Relaxed structures from a DFT study of these cases:
- a 2-atom Ag cluster on bare ZrN(100)
- a single Ag adatom on bare ZrN(100)
- a 3-atom Ag cluster on bare ZrN(100)
- a 4-atom Ag cluster on bare ZrN(100)
- a 5-atom Ag cluster on bare ZrN(100)
- a 6-atom Ag cluster on bare ZrN(100)

They can include metastable forms and reference structures, such as a clean host or a free molecule. Learned potentials proposed many of the starting structures, and made any amorphous part.

A slab (Ag2N52Zr52), relaxed in RPBE with the first 52 atoms held:
106
Lattice="11.6696 0 0 0 11.6696 0 0 0 25.4" pbc="T T F"
N 0 0 2
Zr 2.244 0.449 2
N 4.488 0.898 2
Zr 6.732 1.346 2
N 8.977 1.795 2
Zr 11.221 2.244 2
N 1.795 2.693 2
Zr 4.04 3.142 2
N 6.284 3.591 2
Zr 8.528 4.04 2
N 10.772 4.488 2
Zr 1.346 4.937 2
N 3.591 5.386 2
Zr 5.835 5.835 2
N 8.079 6.284 2
Zr 10.323 6.732 2
N 0.898 7.181 2
Zr 3.142 7.63 2
N 5.386 8.079 2
Zr 7.63 8.528 2
N 9.874 8.977 2
Zr 0.449 9.425 2
N 2.693 9.874 2
Zr 4.937 10.323 2
N 7.181 10.772 2
Zr 9.425 11.221 2
Zr 0 0 4.289
N 2.244 0.449 4.289
Zr 4.488 0.898 4.289
N 6.732 1.346 4.289
Zr 8.977 1.795 4.289
N 11.221 2.244 4.289
Zr 1.795 2.693 4.289
N 4.04 3.142 4.289
Zr 6.284 3.591 4.289
N 8.528 4.04 4.289
Zr 10.772 4.488 4.289
N 1.346 4.937 4.289
Zr 3.591 5.386 4.289
N 5.835 5.835 4.289
Zr 8.079 6.284 4.289
N 10.323 6.732 4.289
Zr 0.898 7.181 4.289
N 3.142 7.63 4.289
Zr 5.386 8.079 4.289
N 7.63 8.528 4.289
Zr 9.874 8.977 4.289
N 0.449 9.425 4.289
Zr 2.693 9.874 4.289
N 4.937 10.323 4.289
Zr 7.181 10.772 4.289
N 9.425 11.221 4.289
N 0.001 0 6.635
Zr 2.244 0.45 6.619
N 4.488 0.898 6.635
Zr 6.732 1.346 6.619
N 8.976 1.796 6.635
Zr 11.22 2.246 6.623
N 1.796 2.694 6.636
Zr 4.04 3.142 6.619
N 6.285 3.59 6.636
Zr 8.528 4.041 6.619
Zr 1.345 4.938 6.619
N 3.59 5.385 6.635
Zr 5.837 5.835 6.623
Zr 10.323 6.732 6.63
Zr 3.14 7.63 6.623
N 5.386 8.08 6.635
Zr 7.632 8.527 6.619
Zr 0.448 9.424 6.619
N 2.692 9.875 6.636
Zr 4.936 10.323 6.62
N 7.181 10.771 6.636
Zr 9.426 11.219 6.623
N 10.771 4.491 6.651
N 8.081 6.285 6.651
N 0.895 7.18 6.652
N 9.875 8.974 6.652
Zr 0.004 0.007 8.834
Zr 4.488 0.898 8.834
Zr 8.973 1.788 8.834
Zr 1.801 2.693 8.834
Zr 6.283 3.585 8.834
Zr 3.598 5.383 8.834
Zr 5.379 8.082 8.834
Zr 2.693 9.88 8.834
Zr 7.176 10.773 8.834
Zr 10.776 4.456 8.857
Zr 8.047 6.279 8.856
Zr 0.931 7.186 8.858
Zr 9.87 9.01 8.857
N 2.247 0.449 9.002
N 6.73 1.347 9.002
N 11.222 2.245 9.008
N 4.04 3.139 9.002
N 8.523 4.031 8.98
N 1.355 4.932 8.98
N 5.836 5.834 9.008
N 10.323 6.732 8.975
N 3.141 7.631 9.008
N 7.622 8.533 8.98
N 0.454 9.433 8.98
N 4.937 10.326 9.002
N 9.424 11.22 9.008
Ag 10.313 6.725 11.241
Ag 10.248 6.675 13.851

A slab (Ag2N52Zr52), relaxed in PBEsol with the first 52 atoms held:
106
Lattice="11.6696 0 0 0 11.6696 0 0 0 25.4" pbc="T T F"
N 0 0 2
Zr 2.244 0.449 2
N 4.488 0.898 2
Zr 6.732 1.346 2
N 8.977 1.795 2
Zr 11.221 2.244 2
N 1.795 2.693 2
Zr 4.04 3.142 2
N 6.284 3.591 2
Zr 8.528 4.04 2
N 10.772 4.488 2
Zr 1.346 4.937 2
N 3.591 5.386 2
Zr 5.835 5.835 2
N 8.079 6.284 2
Zr 10.323 6.732 2
N 0.898 7.181 2
Zr 3.142 7.63 2
N 5.386 8.079 2
Zr 7.63 8.528 2
N 9.874 8.977 2
Zr 0.449 9.425 2
N 2.693 9.874 2
Zr 4.937 10.323 2
N 7.181 10.772 2
Zr 9.425 11.221 2
Zr 0 0 4.289
N 2.244 0.449 4.289
Zr 4.488 0.898 4.289
N 6.732 1.346 4.289
Zr 8.977 1.795 4.289
N 11.221 2.244 4.289
Zr 1.795 2.693 4.289
N 4.04 3.142 4.289
Zr 6.284 3.591 4.289
N 8.528 4.04 4.289
Zr 10.772 4.488 4.289
N 1.346 4.937 4.289
Zr 3.591 5.386 4.289
N 5.835 5.835 4.289
Zr 8.079 6.284 4.289
N 10.323 6.732 4.289
Zr 0.898 7.181 4.289
N 3.142 7.63 4.289
Zr 5.386 8.079 4.289
N 7.63 8.528 4.289
Zr 9.874 8.977 4.289
N 0.449 9.425 4.289
Zr 2.693 9.874 4.289
N 4.937 10.323 4.289
Zr 7.181 10.772 4.289
N 9.425 11.221 4.289
N 0.001 0 6.578
Zr 2.245 0.45 6.554
N 4.488 0.898 6.578
Zr 6.732 1.346 6.554
N 8.976 1.795 6.578
Zr 11.221 2.245 6.556
N 1.797 2.693 6.579
Zr 4.04 3.141 6.554
N 6.284 3.59 6.579
Zr 8.528 4.041 6.555
N 10.77 4.491 6.597
Zr 1.345 4.937 6.555
N 3.59 5.385 6.578
Zr 5.836 5.835 6.556
N 8.082 6.285 6.597
Zr 10.324 6.733 6.563
N 0.895 7.18 6.597
Zr 3.14 7.63 6.557
N 5.386 8.08 6.578
Zr 7.632 8.528 6.555
N 9.876 8.974 6.597
Zr 0.449 9.424 6.554
N 2.692 9.875 6.579
Zr 4.937 10.324 6.554
N 7.18 10.772 6.579
Zr 9.425 11.22 6.557
Zr 0.004 0.008 8.73
Zr 4.489 0.898 8.731
Zr 8.973 1.788 8.73
Zr 1.802 2.692 8.731
Zr 6.283 3.585 8.731
Zr 3.599 5.382 8.73
Zr 5.378 8.083 8.73
Zr 2.694 9.88 8.731
Zr 7.175 10.773 8.731
Zr 10.778 4.445 8.755
Zr 8.036 6.278 8.755
N 10.32 6.73 8.806
Zr 0.942 7.188 8.757
Zr 9.869 9.021 8.757
N 2.248 0.448 8.878
N 6.729 1.347 8.878
N 11.223 2.245 8.885
N 4.039 3.138 8.878
N 8.522 4.031 8.861
N 1.356 4.931 8.859
N 5.836 5.833 8.885
N 3.141 7.632 8.884
N 7.621 8.534 8.86
N 0.456 9.436 8.858
N 4.938 10.327 8.878
N 9.424 11.22 8.885
Ag 10.358 6.76 10.927
Ag 10.482 6.851 13.443

A slab (Ag3N52Zr52), relaxed in r2SCAN+rVV10 with the first 52 atoms held:
107
Lattice="11.6696 0 0 0 11.6696 0 0 0 25.4" pbc="T T F"
N 0 0 2
Zr 2.244 0.449 2
N 4.488 0.898 2
Zr 6.732 1.346 2
N 8.977 1.795 2
Zr 11.221 2.244 2
N 1.795 2.693 2
Zr 4.04 3.142 2
N 6.284 3.591 2
Zr 8.528 4.04 2
N 10.772 4.488 2
Zr 1.346 4.937 2
N 3.591 5.386 2
Zr 5.835 5.835 2
N 8.079 6.284 2
Zr 10.323 6.732 2
N 0.898 7.181 2
Zr 3.142 7.63 2
N 5.386 8.079 2
Zr 7.63 8.528 2
N 9.874 8.977 2
Zr 0.449 9.425 2
N 2.693 9.874 2
Zr 4.937 10.323 2
N 7.181 10.772 2
Zr 9.425 11.221 2
Zr 0 0 4.289
N 2.244 0.449 4.289
Zr 4.488 0.898 4.289
N 6.732 1.346 4.289
Zr 8.977 1.795 4.289
N 11.221 2.244 4.289
Zr 1.795 2.693 4.289
N 4.04 3.142 4.289
Zr 6.284 3.591 4.289
N 8.528 4.04 4.289
Zr 10.772 4.488 4.289
N 1.346 4.937 4.289
Zr 3.591 5.386 4.289
N 5.835 5.835 4.289
Zr 8.079 6.284 4.289
N 10.323 6.732 4.289
Zr 0.898 7.181 4.289
N 3.142 7.63 4.289
Zr 5.386 8.079 4.289
N 7.63 8.528 4.289
Zr 9.874 8.977 4.289
N 0.449 9.425 4.289
Zr 2.693 9.874 4.289
N 4.937 10.323 4.289
Zr 7.181 10.772 4.289
N 9.425 11.221 4.289
N 11.666 0.007 6.62
Zr 2.248 0.447 6.586
N 4.498 0.904 6.612
Zr 6.744 1.364 6.578
Zr 11.202 2.252 6.569
N 1.791 2.692 6.617
Zr 4.053 3.145 6.575
Zr 8.527 4.038 6.579
Zr 1.333 4.932 6.58
N 3.594 5.386 6.622
Zr 5.852 5.823 6.569
Zr 10.311 6.712 6.571
N 0.887 7.175 6.626
Zr 3.138 7.63 6.583
N 5.388 8.072 6.615
Zr 7.635 8.517 6.583
N 9.874 8.969 6.628
Zr 0.445 9.422 6.586
N 2.692 9.873 6.603
Zr 4.938 10.328 6.583
N 7.182 10.776 6.616
Zr 9.421 11.229 6.577
N 8.979 1.801 6.67
N 6.29 3.595 6.672
N 10.768 4.484 6.68
N 8.077 6.279 6.68
N 8.534 4.049 8.742
Zr 4.485 0.893 8.785
N 11.261 2.23 8.804
Zr 1.805 2.688 8.783
Zr 3.587 5.39 8.788
N 5.804 5.864 8.803
N 10.338 6.758 8.778
Zr 0.897 7.181 8.803
Zr 5.378 8.089 8.783
Zr 9.871 8.979 8.801
Zr 2.692 9.875 8.781
Zr 7.178 10.769 8.786
Zr 0.009 11.663 8.791
N 2.242 0.449 8.93
N 6.736 1.349 8.881
Zr 8.978 1.781 8.922
N 4.047 3.146 8.909
Zr 6.276 3.586 8.923
Zr 10.772 4.466 8.948
N 1.339 4.928 8.907
Zr 8.063 6.278 8.947
N 3.142 7.625 8.925
N 7.625 8.518 8.911
N 0.443 9.417 8.927
N 4.938 10.327 8.929
N 9.424 11.224 8.911
Ag 9.754 5.862 11.43
Ag 9.572 3.096 11.451
Ag 7.26 4.652 11.452

A slab (Ag3N52Zr52), relaxed in r2SCAN+rVV10 with the first 52 atoms held:
107
Lattice="11.6696 0 0 0 11.6696 0 0 0 25.4" pbc="T T F"
N 0 0 2
Zr 2.244 0.449 2
N 4.488 0.898 2
Zr 6.732 1.346 2
N 8.977 1.795 2
Zr 11.221 2.244 2
N 1.795 2.693 2
Zr 4.04 3.142 2
N 6.284 3.591 2
Zr 8.528 4.04 2
N 10.772 4.488 2
Zr 1.346 4.937 2
N 3.591 5.386 2
Zr 5.835 5.835 2
N 8.079 6.284 2
Zr 10.323 6.732 2
N 0.898 7.181 2
Zr 3.142 7.63 2
N 5.386 8.079 2
Zr 7.63 8.528 2
N 9.874 8.977 2
Zr 0.449 9.425 2
N 2.693 9.874 2
Zr 4.937 10.323 2
N 7.181 10.772 2
Zr 9.425 11.221 2
Zr 0 0 4.289
N 2.244 0.449 4.289
Zr 4.488 0.898 4.289
N 6.732 1.346 4.289
Zr 8.977 1.795 4.289
N 11.221 2.244 4.289
Zr 1.795 2.693 4.289
N 4.04 3.142 4.289
Zr 6.284 3.591 4.289
N 8.528 4.04 4.289
Zr 10.772 4.488 4.289
N 1.346 4.937 4.289
Zr 3.591 5.386 4.289
N 5.835 5.835 4.289
Zr 8.079 6.284 4.289
N 10.323 6.732 4.289
Zr 0.898 7.181 4.289
N 3.142 7.63 4.289
Zr 5.386 8.079 4.289
N 7.63 8.528 4.289
Zr 9.874 8.977 4.289
N 0.449 9.425 4.289
Zr 2.693 9.874 4.289
N 4.937 10.323 4.289
Zr 7.181 10.772 4.289
N 9.425 11.221 4.289
Zr 2.231 0.445 6.575
N 4.492 0.899 6.617
Zr 6.752 1.338 6.569
Zr 11.21 2.227 6.579
N 1.786 2.687 6.613
Zr 4.036 3.143 6.586
N 6.287 3.584 6.621
Zr 8.533 4.031 6.577
N 10.771 4.485 6.616
Zr 1.345 4.932 6.583
N 3.592 5.388 6.605
Zr 5.839 5.839 6.586
N 8.079 6.291 6.628
Zr 10.318 6.744 6.583
N 0.895 7.188 6.616
Zr 3.145 7.631 6.583
N 5.396 8.085 6.626
Zr 7.642 8.548 6.57
Zr 0.432 9.438 6.568
N 2.69 9.874 6.622
Zr 4.951 10.328 6.58
Zr 9.426 11.222 6.578
N 8.975 1.79 6.669
N 9.876 8.981 6.679
N 7.185 10.776 6.678
N 11.663 11.665 6.669
N 9.419 11.212 8.741
Zr 4.479 0.901 8.782
N 6.691 1.361 8.805
Zr 1.797 2.696 8.785
Zr 6.277 3.596 8.79
Zr 10.774 4.49 8.785
Zr 3.591 5.386 8.781
Zr 8.082 6.283 8.801
Zr 0.904 7.172 8.783
Zr 5.386 8.08 8.803
N 7.615 8.501 8.779
N 0.479 9.396 8.805
Zr 2.696 9.87 8.788
Zr 0.008 0.003 8.921
N 2.236 0.445 8.91
Zr 8.978 1.807 8.921
N 11.218 2.242 8.884
N 4.042 3.142 8.928
N 8.53 4.036 8.911
N 1.346 4.933 8.927
N 5.841 5.843 8.926
N 10.328 6.742 8.911
N 3.142 7.634 8.924
Zr 9.891 8.983 8.946
N 4.945 10.332 8.907
Zr 7.182 10.793 8.946
Ag 8.2 9.395 11.429
Ag 8.374 0.49 11.451
Ag 10.69 10.611 11.451

A slab (Ag3N52Zr52), relaxed in RPBE with the first 52 atoms held:
107
Lattice="11.6696 0 0 0 11.6696 0 0 0 25.4" pbc="T T F"
N 0 0 2
Zr 2.244 0.449 2
N 4.488 0.898 2
Zr 6.732 1.346 2
N 8.977 1.795 2
Zr 11.221 2.244 2
N 1.795 2.693 2
Zr 4.04 3.142 2
N 6.284 3.591 2
Zr 8.528 4.04 2
N 10.772 4.488 2
Zr 1.346 4.937 2
N 3.591 5.386 2
Zr 5.835 5.835 2
N 8.079 6.284 2
Zr 10.323 6.732 2
N 0.898 7.181 2
Zr 3.142 7.63 2
N 5.386 8.079 2
Zr 7.63 8.528 2
N 9.874 8.977 2
Zr 0.449 9.425 2
N 2.693 9.874 2
Zr 4.937 10.323 2
N 7.181 10.772 2
Zr 9.425 11.221 2
Zr 0 0 4.289
N 2.244 0.449 4.289
Zr 4.488 0.898 4.289
N 6.732 1.346 4.289
Zr 8.977 1.795 4.289
N 11.221 2.244 4.289
Zr 1.795 2.693 4.289
N 4.04 3.142 4.289
Zr 6.284 3.591 4.289
N 8.528 4.04 4.289
Zr 10.772 4.488 4.289
N 1.346 4.937 4.289
Zr 3.591 5.386 4.289
N 5.835 5.835 4.289
Zr 8.079 6.284 4.289
N 10.323 6.732 4.289
Zr 0.898 7.181 4.289
N 3.142 7.63 4.289
Zr 5.386 8.079 4.289
N 7.63 8.528 4.289
Zr 9.874 8.977 4.289
N 0.449 9.425 4.289
Zr 2.693 9.874 4.289
N 4.937 10.323 4.289
Zr 7.181 10.772 4.289
N 9.425 11.221 4.289
N 11.666 0.006 6.649
Zr 2.246 0.449 6.626
N 4.495 0.902 6.641
Zr 6.742 1.362 6.621
Zr 11.204 2.251 6.613
N 1.791 2.692 6.643
Zr 4.051 3.146 6.616
Zr 8.527 4.038 6.621
Zr 1.334 4.933 6.624
N 3.594 5.386 6.649
Zr 5.849 5.824 6.612
Zr 10.312 6.715 6.611
Zr 3.14 7.628 6.624
N 5.388 8.073 6.644
Zr 7.634 8.516 6.626
Zr 0.445 9.423 6.627
N 2.692 9.873 6.635
Zr 4.939 10.327 6.623
N 7.182 10.775 6.642
Zr 9.421 11.229 6.618
N 8.977 1.801 6.7
N 6.291 3.594 6.7
N 10.766 4.485 6.715
N 8.078 6.277 6.715
N 0.889 7.177 6.652
N 9.874 8.97 6.651
Zr 4.486 0.894 8.841
Zr 1.804 2.691 8.836
N 8.533 4.047 8.827
Zr 3.587 5.388 8.845
Zr 5.381 8.087 8.838
Zr 2.692 9.875 8.838
Zr 7.179 10.77 8.84
Zr 0.005 11.664 8.849
N 11.257 2.233 8.888
N 5.81 5.862 8.889
N 10.339 6.76 8.853
Zr 0.899 7.181 8.854
Zr 9.871 8.98 8.85
N 2.241 0.449 9.007
N 6.731 1.343 8.962
Zr 8.975 1.78 8.978
N 4.043 3.144 8.992
Zr 6.272 3.586 8.979
Zr 10.768 4.471 9.009
N 1.339 4.93 8.996
Zr 8.068 6.275 9.009
N 3.143 7.627 9.005
N 7.627 8.518 8.999
N 0.444 9.418 9.007
N 4.937 10.326 9.005
N 9.423 11.221 8.994
Ag 9.547 2.916 11.666
Ag 7.116 4.545 11.667
Ag 9.698 5.77 11.661

A slab (Ag3N52Zr52), relaxed in PBEsol with the first 52 atoms held:
107
Lattice="11.6696 0 0 0 11.6696 0 0 0 25.4" pbc="T T F"
N 0 0 2
Zr 2.244 0.449 2
N 4.488 0.898 2
Zr 6.732 1.346 2
N 8.977 1.795 2
Zr 11.221 2.244 2
N 1.795 2.693 2
Zr 4.04 3.142 2
N 6.284 3.591 2
Zr 8.528 4.04 2
N 10.772 4.488 2
Zr 1.346 4.937 2
N 3.591 5.386 2
Zr 5.835 5.835 2
N 8.079 6.284 2
Zr 10.323 6.732 2
N 0.898 7.181 2
Zr 3.142 7.63 2
N 5.386 8.079 2
Zr 7.63 8.528 2
N 9.874 8.977 2
Zr 0.449 9.425 2
N 2.693 9.874 2
Zr 4.937 10.323 2
N 7.181 10.772 2
Zr 9.425 11.221 2
Zr 0 0 4.289
N 2.244 0.449 4.289
Zr 4.488 0.898 4.289
N 6.732 1.346 4.289
Zr 8.977 1.795 4.289
N 11.221 2.244 4.289
Zr 1.795 2.693 4.289
N 4.04 3.142 4.289
Zr 6.284 3.591 4.289
N 8.528 4.04 4.289
Zr 10.772 4.488 4.289
N 1.346 4.937 4.289
Zr 3.591 5.386 4.289
N 5.835 5.835 4.289
Zr 8.079 6.284 4.289
N 10.323 6.732 4.289
Zr 0.898 7.181 4.289
N 3.142 7.63 4.289
Zr 5.386 8.079 4.289
N 7.63 8.528 4.289
Zr 9.874 8.977 4.289
N 0.449 9.425 4.289
Zr 2.693 9.874 4.289
N 4.937 10.323 4.289
Zr 7.181 10.772 4.289
N 9.425 11.221 4.289
N 11.667 0.005 6.589
Zr 2.247 0.448 6.559
N 4.495 0.903 6.583
Zr 6.742 1.363 6.557
N 8.977 1.801 6.636
Zr 11.204 2.251 6.552
N 1.793 2.692 6.585
Zr 4.051 3.146 6.553
N 6.29 3.594 6.637
Zr 8.527 4.038 6.558
N 10.767 4.484 6.644
Zr 1.334 4.933 6.559
N 3.593 5.387 6.589
Zr 5.85 5.825 6.551
N 8.078 6.278 6.645
Zr 10.312 6.714 6.554
N 0.889 7.177 6.594
Zr 3.139 7.629 6.558
N 5.388 8.074 6.585
Zr 7.635 8.517 6.56
N 9.874 8.971 6.594
Zr 0.445 9.422 6.56
N 2.692 9.873 6.578
Zr 4.938 10.328 6.557
N 7.182 10.775 6.585
Zr 9.421 11.228 6.555
Zr 4.489 0.896 8.737
Zr 1.804 2.689 8.734
N 8.534 4.049 8.714
Zr 3.59 5.39 8.739
Zr 5.38 8.086 8.736
Zr 9.872 8.979 8.75
Zr 2.693 9.876 8.733
Zr 7.179 10.772 8.737
Zr 0.006 11.668 8.741
N 11.269 2.224 8.787
N 5.798 5.87 8.787
N 10.347 6.773 8.769
Zr 0.897 7.181 8.751
N 2.243 0.447 8.882
N 6.731 1.343 8.85
Zr 8.973 1.78 8.854
N 4.045 3.144 8.872
Zr 6.274 3.585 8.855
Zr 10.776 4.464 8.876
N 1.343 4.929 8.869
Zr 8.059 6.28 8.876
N 3.142 7.628 8.879
N 7.624 8.523 8.872
N 0.446 9.42 8.881
N 4.936 10.328 8.88
N 9.423 11.222 8.874
Ag 9.749 5.861 11.325
Ag 9.57 3.122 11.364
Ag 7.279 4.66 11.365

A slab (Ag4N52Zr52), relaxed in r2SCAN+rVV10 with the first 52 atoms held:
108
Lattice="11.6696 0 0 0 11.6696 0 0 0 25.4" pbc="T T F"
N 0 0 2
Zr 2.244 0.449 2
N 4.488 0.898 2
Zr 6.732 1.346 2
N 8.977 1.795 2
Zr 11.221 2.244 2
N 1.795 2.693 2
Zr 4.04 3.142 2
N 6.284 3.591 2
Zr 8.528 4.04 2
N 10.772 4.488 2
Zr 1.346 4.937 2
N 3.591 5.386 2
Zr 5.835 5.835 2
N 8.079 6.284 2
Zr 10.323 6.732 2
N 0.898 7.181 2
Zr 3.142 7.63 2
N 5.386 8.079 2
Zr 7.63 8.528 2
N 9.874 8.977 2
Zr 0.449 9.425 2
N 2.693 9.874 2
Zr 4.937 10.323 2
N 7.181 10.772 2
Zr 9.425 11.221 2
Zr 0 0 4.289
N 2.244 0.449 4.289
Zr 4.488 0.898 4.289
N 6.732 1.346 4.289
Zr 8.977 1.795 4.289
N 11.221 2.244 4.289
Zr 1.795 2.693 4.289
N 4.04 3.142 4.289
Zr 6.284 3.591 4.289
N 8.528 4.04 4.289
Zr 10.772 4.488 4.289
N 1.346 4.937 4.289
Zr 3.591 5.386 4.289
N 5.835 5.835 4.289
Zr 8.079 6.284 4.289
N 10.323 6.732 4.289
Zr 0.898 7.181 4.289
N 3.142 7.63 4.289
Zr 5.386 8.079 4.289
N 7.63 8.528 4.289
Zr 9.874 8.977 4.289
N 0.449 9.425 4.289
Zr 2.693 9.874 4.289
N 4.937 10.323 4.289
Zr 7.181 10.772 4.289
N 9.425 11.221 4.289
Zr 2.243 0.448 6.583
N 4.491 0.892 6.612
Zr 6.736 1.337 6.58
N 8.976 1.79 6.622
Zr 11.219 2.24 6.583
N 1.795 2.693 6.606
Zr 4.042 3.146 6.583
N 6.284 3.596 6.622
Zr 8.524 4.049 6.58
N 10.769 4.494 6.612
Zr 1.347 4.938 6.583
N 3.599 5.391 6.622
Zr 5.845 5.853 6.581
Zr 10.308 6.741 6.574
N 0.895 7.181 6.613
Zr 3.153 7.634 6.579
Zr 7.63 8.528 6.575
Zr 0.437 9.421 6.579
N 2.695 9.875 6.613
Zr 4.952 10.314 6.574
Zr 9.415 11.203 6.581
N 11.661 11.664 6.622
N 8.078 6.289 6.655
N 5.391 8.082 6.655
N 9.869 8.974 6.655
N 7.182 10.767 6.655
Zr 4.482 0.901 8.785
Zr 8.975 1.803 8.793
Zr 1.795 2.693 8.781
Zr 6.285 3.583 8.793
Zr 10.778 4.485 8.785
Zr 3.584 5.387 8.795
N 5.821 5.815 8.849
N 10.348 6.716 8.842
Zr 0.901 7.18 8.783
N 7.63 8.528 8.759
Zr 2.689 9.875 8.783
N 4.912 10.339 8.842
N 9.439 11.24 8.849
Zr 0.007 11.668 8.795
N 2.243 0.449 8.927
N 6.729 1.349 8.907
N 11.22 2.238 8.925
N 4.04 3.148 8.925
N 8.532 4.037 8.907
N 1.348 4.937 8.927
Zr 8.098 6.279 8.9
N 3.141 7.635 8.904
Zr 5.377 8.097 8.901
Zr 9.884 8.959 8.901
N 0.45 9.421 8.904
Zr 7.162 10.777 8.9
Ag 6.358 6.626 11.379
Ag 8.901 10.429 11.38
Ag 8.842 7.717 11.528
Ag 6.417 9.338 11.528

A slab (Ag4N52Zr52), relaxed in r2SCAN+rVV10 with the first 52 atoms held:
108
Lattice="11.6696 0 0 0 11.6696 0 0 0 25.4" pbc="T T F"
N 0 0 2
Zr 2.244 0.449 2
N 4.488 0.898 2
Zr 6.732 1.346 2
N 8.977 1.795 2
Zr 11.221 2.244 2
N 1.795 2.693 2
Zr 4.04 3.142 2
N 6.284 3.591 2
Zr 8.528 4.04 2
N 10.772 4.488 2
Zr 1.346 4.937 2
N 3.591 5.386 2
Zr 5.835 5.835 2
N 8.079 6.284 2
Zr 10.323 6.732 2
N 0.898 7.181 2
Zr 3.142 7.63 2
N 5.386 8.079 2
Zr 7.63 8.528 2
N 9.874 8.977 2
Zr 0.449 9.425 2
N 2.693 9.874 2
Zr 4.937 10.323 2
N 7.181 10.772 2
Zr 9.425 11.221 2
Zr 0 0 4.289
N 2.244 0.449 4.289
Zr 4.488 0.898 4.289
N 6.732 1.346 4.289
Zr 8.977 1.795 4.289
N 11.221 2.244 4.289
Zr 1.795 2.693 4.289
N 4.04 3.142 4.289
Zr 6.284 3.591 4.289
N 8.528 4.04 4.289
Zr 10.772 4.488 4.289
N 1.346 4.937 4.289
Zr 3.591 5.386 4.289
N 5.835 5.835 4.289
Zr 8.079 6.284 4.289
N 10.323 6.732 4.289
Zr 0.898 7.181 4.289
N 3.142 7.63 4.289
Zr 5.386 8.079 4.289
N 7.63 8.528 4.289
Zr 9.874 8.977 4.289
N 0.449 9.425 4.289
Zr 2.693 9.874 4.289
N 4.937 10.323 4.289
Zr 7.181 10.772 4.289
N 9.425 11.221 4.289
Zr 2.244 0.449 6.576
Zr 6.724 1.343 6.579
N 8.982 1.795 6.622
Zr 11.238 2.234 6.58
Zr 4.03 3.127 6.573
N 6.277 3.587 6.611
Zr 8.531 4.038 6.584
N 10.778 4.479 6.62
Zr 1.351 4.926 6.578
N 3.591 5.383 6.614
Zr 5.836 5.836 6.584
N 8.079 6.284 6.601
Zr 10.322 6.731 6.584
N 0.897 7.184 6.614
Zr 3.138 7.641 6.578
N 5.38 8.088 6.621
Zr 7.627 8.529 6.584
N 9.881 8.98 6.611
Zr 0.458 9.44 6.573
Zr 4.919 10.334 6.58
N 7.176 10.773 6.622
Zr 9.434 11.224 6.58
N 0.004 0 6.656
N 4.484 0.898 6.656
N 1.798 2.688 6.656
N 2.691 9.879 6.656
N 2.244 0.449 8.759
Zr 8.967 1.796 8.792
N 11.203 2.255 8.847
N 4.054 3.166 8.839
Zr 6.291 3.602 8.784
Zr 10.768 4.499 8.794
Zr 3.594 5.392 8.782
Zr 8.079 6.284 8.779
Zr 0.895 7.175 8.782
Zr 5.39 8.068 8.794
Zr 9.867 8.965 8.784
N 0.434 9.401 8.838
N 4.955 10.312 8.847
Zr 7.191 10.772 8.792
Zr 4.495 0.918 8.899
N 6.734 1.35 8.905
Zr 1.811 2.704 8.9
N 8.533 4.037 8.927
N 1.351 4.938 8.902
N 5.834 5.836 8.929
N 10.324 6.731 8.929
N 3.137 7.63 8.902
N 7.625 8.53 8.927
Zr 2.678 9.863 8.9
N 9.424 11.217 8.905
Zr 11.663 11.65 8.899
Ag 0.343 1.722 11.379
Ag 4.145 10.846 11.379
Ag 3.057 1.662 11.525
Ag 1.432 10.905 11.524

A slab (Ag4N52Zr52), relaxed in r2SCAN+rVV10 with the first 52 atoms held:
108
Lattice="11.6696 0 0 0 11.6696 0 0 0 25.4" pbc="T T F"
N 0 0 2
Zr 2.244 0.449 2
N 4.488 0.898 2
Zr 6.732 1.346 2
N 8.977 1.795 2
Zr 11.221 2.244 2
N 1.795 2.693 2
Zr 4.04 3.142 2
N 6.284 3.591 2
Zr 8.528 4.04 2
N 10.772 4.488 2
Zr 1.346 4.937 2
N 3.591 5.386 2
Zr 5.835 5.835 2
N 8.079 6.284 2
Zr 10.323 6.732 2
N 0.898 7.181 2
Zr 3.142 7.63 2
N 5.386 8.079 2
Zr 7.63 8.528 2
N 9.874 8.977 2
Zr 0.449 9.425 2
N 2.693 9.874 2
Zr 4.937 10.323 2
N 7.181 10.772 2
Zr 9.425 11.221 2
Zr 0 0 4.289
N 2.244 0.449 4.289
Zr 4.488 0.898 4.289
N 6.732 1.346 4.289
Zr 8.977 1.795 4.289
N 11.221 2.244 4.289
Zr 1.795 2.693 4.289
N 4.04 3.142 4.289
Zr 6.284 3.591 4.289
N 8.528 4.04 4.289
Zr 10.772 4.488 4.289
N 1.346 4.937 4.289
Zr 3.591 5.386 4.289
N 5.835 5.835 4.289
Zr 8.079 6.284 4.289
N 10.323 6.732 4.289
Zr 0.898 7.181 4.289
N 3.142 7.63 4.289
Zr 5.386 8.079 4.289
N 7.63 8.528 4.289
Zr 9.874 8.977 4.289
N 0.449 9.425 4.289
Zr 2.693 9.874 4.289
N 4.937 10.323 4.289
Zr 7.181 10.772 4.289
N 9.425 11.221 4.289
N 0.002 -0.001 6.631
Zr 2.261 0.441 6.581
Zr 6.723 1.333 6.568
N 8.972 1.793 6.629
Zr 11.225 2.249 6.583
N 1.801 2.685 6.613
Zr 4.043 3.129 6.588
N 6.283 3.588 6.625
Zr 8.524 4.047 6.583
N 10.767 4.491 6.605
Zr 1.342 4.936 6.589
N 3.59 5.387 6.614
Zr 5.828 5.846 6.579
N 8.069 6.292 6.638
Zr 10.316 6.738 6.592
N 0.9 7.183 6.613
Zr 3.147 7.641 6.577
Zr 7.614 8.529 6.572
Zr 0.45 9.423 6.573
Zr 4.939 10.319 6.575
Zr 9.42 11.21 6.569
N 4.493 0.889 6.676
N 5.383 8.081 6.662
N 9.867 8.98 6.651
N 2.7 9.873 6.654
N 7.185 10.772 6.66
N 4.969 10.327 8.739
Zr 0.007 0.007 8.8
N 6.752 1.377 8.795
Zr 8.974 1.803 8.803
Zr 1.799 2.695 8.787
Zr 6.277 3.594 8.794
Zr 10.769 4.493 8.784
Zr 3.581 5.38 8.785
Zr 8.071 6.287 8.821
Zr 0.891 7.172 8.787
N 7.648 8.52 8.771
N 9.455 11.263 8.795
N 2.239 0.448 8.886
Zr 4.503 0.875 8.92
N 11.222 2.24 8.923
N 4.043 3.128 8.923
N 8.517 4.039 8.925
N 1.342 4.934 8.934
N 5.82 5.833 8.898
N 10.307 6.739 8.934
N 3.123 7.604 8.866
Zr 5.358 8.078 8.935
Zr 9.878 8.968 8.863
N 0.451 9.427 8.911
Zr 2.666 9.865 8.871
Zr 7.184 10.76 8.927
Ag 4.315 9.889 11.34
Ag 8.851 10.642 11.384
Ag 6.275 0.11 11.539
Ag 6.815 8.843 11.451
